Relaxed structures: I4/mmm In(101) on Cmcm YGe(111)

7 cells of In(101) on 2 of YGe(111), with [10-1] along [1-10]; the film is strained by +0.3% and −3.8% in the plane and +3.1% along its normal. The learned potential PET-MAD placed the film on the substrate, for up to three pairs of terminations. DFT then relaxed up to 6 Å on each side of the interface, with the rest of the substrate held and the rest of the film rigid, and the same atoms of each slab alone.

The interface (Ge20In35Y20), relaxed in r2SCAN+rVV10:
75
Lattice="5.7545 0 0 -2.5766 11.1899 0 0 0 40.32" pbc="T T F"
Ge 4.675 0.444 7.432
Ge 0.51 6.039 7.432
Y 0.297 3.143 7.681
Y 1.886 8.738 7.681
Ge 3.187 2.414 8.244
Y 3.339 5.412 8.246
Ge -0.979 8.009 8.244
Y -0.827 11.007 8.246
Ge 4.79 3.333 10.284
Ge 0.624 8.928 10.284
Y 4.556 0.382 10.414
Y 0.39 5.977 10.414
Y 1.802 2.559 11.021
Y 3.391 8.154 11.021
Ge 3.139 5.21 11.171
Ge -1.027 10.805 11.171
Ge 3.223 0.515 13.052
Ge -0.943 6.11 13.052
Y 4.551 3.161 13.203
Y 0.386 8.756 13.203
Y 1.805 5.33 13.827
Y -2.361 10.925 13.827
Ge 1.544 2.381 13.977
Ge 3.133 7.976 13.977
Ge 3.232 3.304 15.867
Ge -0.938 8.91 15.897
Y 2.976 0.368 16.01
Y -1.195 5.966 15.994
Y 0.218 2.55 16.626
Y 1.802 8.157 16.61
Ge 1.548 5.195 16.731
Ge 3.153 10.792 16.769
Ge 3.174 6.124 18.616
Ge 1.593 0.514 18.678
Y 2.988 3.17 18.839
Y -1.159 8.766 18.912
Y 0.239 5.367 19.336
Y 1.844 11.005 19.417
Ge 0.049 2.433 19.547
Ge 1.644 8.016 19.523
In 3.207 5.318 21.498
In 3.24 1.984 21.882
In 2.967 8.642 21.928
In 0.072 10.069 21.91
In 0.002 6.998 22.027
In 0.208 0.634 22.132
In 0.576 3.775 22.09
In 2.507 6.771 24.558
In 2.145 0.373 24.705
In 4.977 1.976 24.709
In 2.309 3.626 24.702
In -0.354 8.39 24.734
In -0.544 5.165 24.77
In 2.444 9.913 24.776
In 2.253 0.355 27.753
In 5.174 1.953 27.753
In 2.339 3.552 27.753
In -0.495 5.151 27.753
In 2.425 6.749 27.753
In -0.409 8.348 27.753
In 2.511 9.946 27.753
In 4.139 0.363 30.466
In 1.305 1.962 30.466
In 4.225 3.56 30.466
In 1.391 5.159 30.466
In -1.444 6.758 30.466
In 1.476 8.356 30.466
In -1.358 9.955 30.466
In 0.258 0.375 33.218
In 3.178 1.974 33.218
In 0.344 3.572 33.218
In 3.264 5.171 33.218
In 0.43 6.769 33.218
In 3.35 8.368 33.218
In 0.516 9.966 33.218

The strained slab of I4/mmm In(101) alone (In35), relaxed in r2SCAN+rVV10:
35
Lattice="5.7545 0 0 -2.5766 11.1899 0 0 0 24" pbc="T T F"
In 5.564 0.437 6.304
In 2.73 2.036 6.304
In -0.104 3.634 6.304
In 2.816 5.233 6.304
In -0.019 6.831 6.304
In 2.902 8.43 6.304
In 0.068 10.028 6.304
In 1.764 0.463 9.147
In 4.685 2.062 9.147
In 1.851 3.66 9.147
In -0.984 5.259 9.147
In 1.937 6.858 9.147
In -0.898 8.456 9.147
In 2.022 10.055 9.147
In 3.625 0.478 11.994
In 0.791 2.077 11.994
In 3.711 3.676 11.994
In 0.877 5.274 11.994
In 3.797 6.873 11.994
In 0.962 8.471 11.994
In -1.872 10.07 11.994
In 5.511 0.487 14.706
In 2.676 2.085 14.706
In -0.158 3.684 14.706
In 2.762 5.282 14.706
In -0.072 6.881 14.706
In 2.848 8.48 14.706
In 0.014 10.078 14.706
In 1.63 0.499 17.459
In 4.55 2.097 17.459
In 1.715 3.696 17.459
In -1.119 5.294 17.459
In 1.801 6.893 17.459
In -1.033 8.492 17.459
In 1.887 10.09 17.459
